Relaxed point defects in GaAl7O12 (R-3)

Each is one defect in a periodic cell, named by the atoms that it adds and removes. Nearby atoms may have rearranged, and its site needn't be the most stable one. Unless it was free, the lattice is the bulk crystal's, which may come from another functional.

Na in place of one Ga atom (Al28Ga3NaO48, charge -2), loosely relaxed in r2SCAN:
80
Lattice="-4.7878 -8.2928 0 -9.5756 0 0 0 -5.5285 -8.7039" pbc="T T T"
Al -11.968 -12.427 -8.454
Al -7.193 -12.447 -8.453
Al -9.564 -8.304 -8.454
Al -4.787 -8.294 -8.471
O -8.873 -12.359 -7.653
O -13.543 -12.116 -7.684
O -11.052 -11.017 -7.653
O -8.8 -9.801 -7.655
O -8.507 -7.096 -7.684
O -1.887 -5.673 -7.685
O -6.264 -11.064 -7.605
O -4.057 -9.726 -7.621
O -11.226 -8.188 -7.605
O -6.393 -8.21 -7.619
O -3.911 -6.946 -7.62
O -6.448 -5.631 -7.606
Na -9.574 -5.533 -6.906
Al -11.998 -9.657 -6.782
Al -7.15 -9.662 -6.781
Al -4.79 -5.566 -6.782
Al -4.779 -11.12 -6.295
Al -7.236 -6.891 -6.297
Al -2.345 -6.877 -6.297
Ga -9.575 -11.06 -6.237
O -12.688 -10.94 -5.451
O -7.915 -8.425 -5.452
O -3.334 -5.523 -5.452
O -7.861 -10.946 -5.412
O -5.702 -9.675 -5.445
O -10.532 -9.633 -5.413
O -3.134 -8.4 -5.445
O -5.524 -6.813 -5.444
O -5.544 -4.31 -5.412
O -10.385 -6.855 -5.328
O -8.024 -5.571 -5.329
O -0.74 -4.17 -5.329
Al -9.576 -8.266 -4.588
Al -4.787 -8.295 -4.608
Al -7.206 -4.165 -4.589
Al -2.367 -4.164 -4.588
Al -9.574 -5.531 -4.231
Al -11.986 -9.66 -4.128
Al -7.158 -9.671 -4.129
Al -4.792 -5.554 -4.128
O -13.64 -9.593 -3.3
O -8.822 -9.517 -3.301
O -6.273 -8.272 -3.3
O -8.86 -7.018 -3.261
O -4.023 -7.019 -3.301
O -11.221 -5.405 -3.262
O -8.643 -4.167 -3.261
O -3.828 -4.189 -3.3
O -6.5 -2.885 -3.301
O -11.057 -8.322 -3.217
O -6.416 -5.417 -3.218
O -1.677 -2.85 -3.217
Ga -4.788 -2.766 -2.477
Al -11.955 -6.89 -2.428
Al -7.208 -6.911 -2.429
Al -9.564 -2.791 -2.428
Al -9.593 -8.277 -1.94
Ga -4.787 -8.296 -1.864
Al -7.189 -4.175 -1.94
Al -2.367 -4.144 -1.94
O -12.642 -8.176 -1.064
O -7.933 -8.191 -1.149
O -10.503 -6.897 -1.091
O -5.752 -6.866 -1.065
O -7.93 -5.654 -1.091
O -3.123 -5.624 -1.148
O -10.293 -4.047 -1.09
O -5.544 -4.048 -1.066
O -8.093 -2.781 -1.149
O -3.3 -2.782 -1.067
O -0.756 -1.554 -1.064
O -5.518 -1.473 -1.066
Al -9.576 -5.532 -0.234
Al -4.759 -5.505 -0.224
Al -7.175 -1.424 -0.225
Al -2.431 -1.371 -0.225

Na in place of one Ga atom (Al28Ga3NaO48), loosely relaxed in r2SCAN:
80
Lattice="-4.7878 -8.2928 0 -9.5756 0 0 0 -5.5285 -8.7039" pbc="T T T"
Al -11.962 -12.417 -8.462
Al -9.533 -8.31 -8.475
Al -4.765 -8.264 -8.472
Al -7.21 -12.277 -8.432
O -13.56 -12.078 -7.724
O -11.063 -10.984 -7.667
O -6.247 -10.913 -7.683
O -8.814 -9.798 -7.663
O -8.451 -7.166 -7.691
O -8.884 -12.338 -7.644
O -4.007 -9.671 -7.641
O -6.336 -8.179 -7.6
O -11.194 -8.048 -7.59
O -3.744 -6.843 -7.614
O -6.449 -5.616 -7.592
Na -9.394 -5.593 -6.982
O -1.756 -5.071 -6.994
Al -11.969 -9.622 -6.779
Al -7.174 -9.615 -6.793
Al -4.801 -5.545 -6.761
Al -4.764 -10.995 -6.447
Al -7.211 -6.91 -6.284
Ga -9.599 -11.067 -6.242
Al -2.366 -6.894 -6.152
O -1.108 -4.315 -5.828
O -12.746 -10.954 -5.475
O -7.901 -10.947 -5.412
O -5.706 -9.714 -5.449
O -10.56 -9.644 -5.421
O -7.912 -8.44 -5.439
O -3.141 -8.411 -5.426
O -5.54 -6.84 -5.438
O -3.419 -5.572 -5.372
O -5.574 -4.318 -5.41
O -10.352 -6.882 -5.288
O -8.061 -5.595 -5.312
Al -9.573 -8.335 -4.564
Al -4.805 -8.319 -4.591
Al -7.242 -4.161 -4.619
Al -2.508 -4.182 -4.572
Al -12.007 -9.675 -4.115
Al -7.162 -9.69 -4.141
Al -9.518 -5.693 -4.131
Al -4.841 -5.587 -4.105
O -13.655 -9.608 -3.295
O -8.805 -9.543 -3.264
O -6.278 -8.306 -3.279
O -4.039 -7.044 -3.277
O -11.203 -5.416 -3.323
O -8.72 -4.192 -3.346
O -3.856 -4.213 -3.284
O -6.535 -2.905 -3.314
O -1.652 -2.911 -3.305
O -11.044 -8.351 -3.206
O -8.82 -7.092 -3.19
O -6.444 -5.437 -3.203
Al -9.56 -2.813 -2.457
Ga -4.818 -2.784 -2.495
Al -11.947 -6.919 -2.434
Al -7.165 -6.937 -2.391
Al -7.182 -4.181 -1.951
Al -2.361 -4.174 -1.971
Al -9.562 -8.287 -1.889
Ga -4.764 -8.297 -1.865
O -3.103 -5.637 -1.18
O -8.097 -2.793 -1.179
O -10.493 -6.894 -1.095
O -7.945 -5.644 -1.099
O -10.306 -4.027 -1.106
O -5.535 -4.027 -1.098
O -3.294 -2.824 -1.098
O -12.632 -8.189 -1.05
O -7.844 -8.197 -0.999
O -5.752 -6.877 -1.021
O -5.476 -1.47 -1.034
O -0.761 -1.522 -1.026
Al -4.735 -5.48 -0.304
Al -2.44 -1.498 -0.311
Al -9.598 -5.515 -0.238
Al -7.151 -1.431 -0.23

Na in place of one Ga atom (Al28Ga3NaO48, charge -1, atomic moments summing to 0.9 μB), loosely relaxed in r2SCAN:
80
Lattice="-4.7878 -8.2928 0 -9.5756 0 0 0 -5.5285 -8.7039" pbc="T T T"
Al -11.934 -12.432 -8.481
Al -7.204 -12.435 -8.472
Al -9.573 -8.331 -8.475
Al -4.784 -8.297 -8.503
O -8.873 -12.362 -7.661
O -13.527 -12.101 -7.694
O -11.05 -11.022 -7.662
O -8.798 -9.805 -7.661
O -8.489 -7.119 -7.69
O -1.904 -5.672 -7.685
O -6.255 -11.071 -7.613
O -4.058 -9.75 -7.617
O -11.224 -8.189 -7.611
O -6.397 -8.213 -7.62
O -3.899 -6.953 -7.621
O -6.447 -5.639 -7.612
Na -9.57 -5.536 -6.925
Al -11.982 -9.665 -6.778
Al -7.157 -9.674 -6.781
Al -4.787 -5.563 -6.783
Al -4.795 -11.104 -6.28
Al -7.211 -6.89 -6.28
Al -2.352 -6.896 -6.291
Ga -9.573 -11.066 -6.237
O -12.691 -10.949 -5.465
O -7.914 -8.425 -5.464
O -3.135 -8.411 -5.453
O -3.332 -5.531 -5.461
O -7.857 -10.95 -5.419
O -5.707 -9.674 -5.449
O -10.531 -9.639 -5.419
O -5.517 -6.819 -5.449
O -5.541 -4.318 -5.421
O -10.379 -6.861 -5.343
O -8.024 -5.57 -5.344
O -0.742 -4.176 -5.34
Al -9.571 -8.275 -4.593
Al -4.785 -8.3 -4.609
Al -7.202 -4.168 -4.595
Al -2.373 -4.174 -4.595
Al -9.567 -5.536 -4.232
Al -11.982 -9.665 -4.13
Al -7.156 -9.677 -4.129
Al -4.792 -5.559 -4.131
O -13.638 -9.598 -3.306
O -8.817 -9.52 -3.308
O -6.271 -8.277 -3.306
O -8.856 -7.022 -3.272
O -4.02 -7.025 -3.306
O -11.215 -5.412 -3.274
O -8.642 -4.173 -3.273
O -3.823 -4.197 -3.307
O -6.499 -2.889 -3.309
O -11.056 -8.326 -3.225
O -6.413 -5.424 -3.223
O -1.668 -2.853 -3.221
Ga -4.784 -2.771 -2.503
Al -11.95 -6.892 -2.444
Al -7.207 -6.916 -2.441
Al -9.554 -2.799 -2.441
Al -9.587 -8.279 -1.952
Al -7.189 -4.178 -1.953
Al -2.363 -4.15 -1.951
Ga -4.785 -8.3 -1.885
O -7.928 -8.198 -1.153
O -3.123 -5.63 -1.153
O -8.089 -2.782 -1.153
O -12.648 -8.176 -1.06
O -10.498 -6.901 -1.1
O -5.749 -6.879 -1.062
O -7.924 -5.657 -1.098
O -10.291 -4.051 -1.097
O -5.545 -4.046 -1.074
O -3.299 -2.792 -1.072
O -0.744 -1.551 -1.053
O -5.51 -1.477 -1.077
Al -4.774 -5.508 -0.263
Al -7.161 -1.419 -0.256
Al -9.57 -5.537 -0.246
Al -2.424 -1.383 -0.247
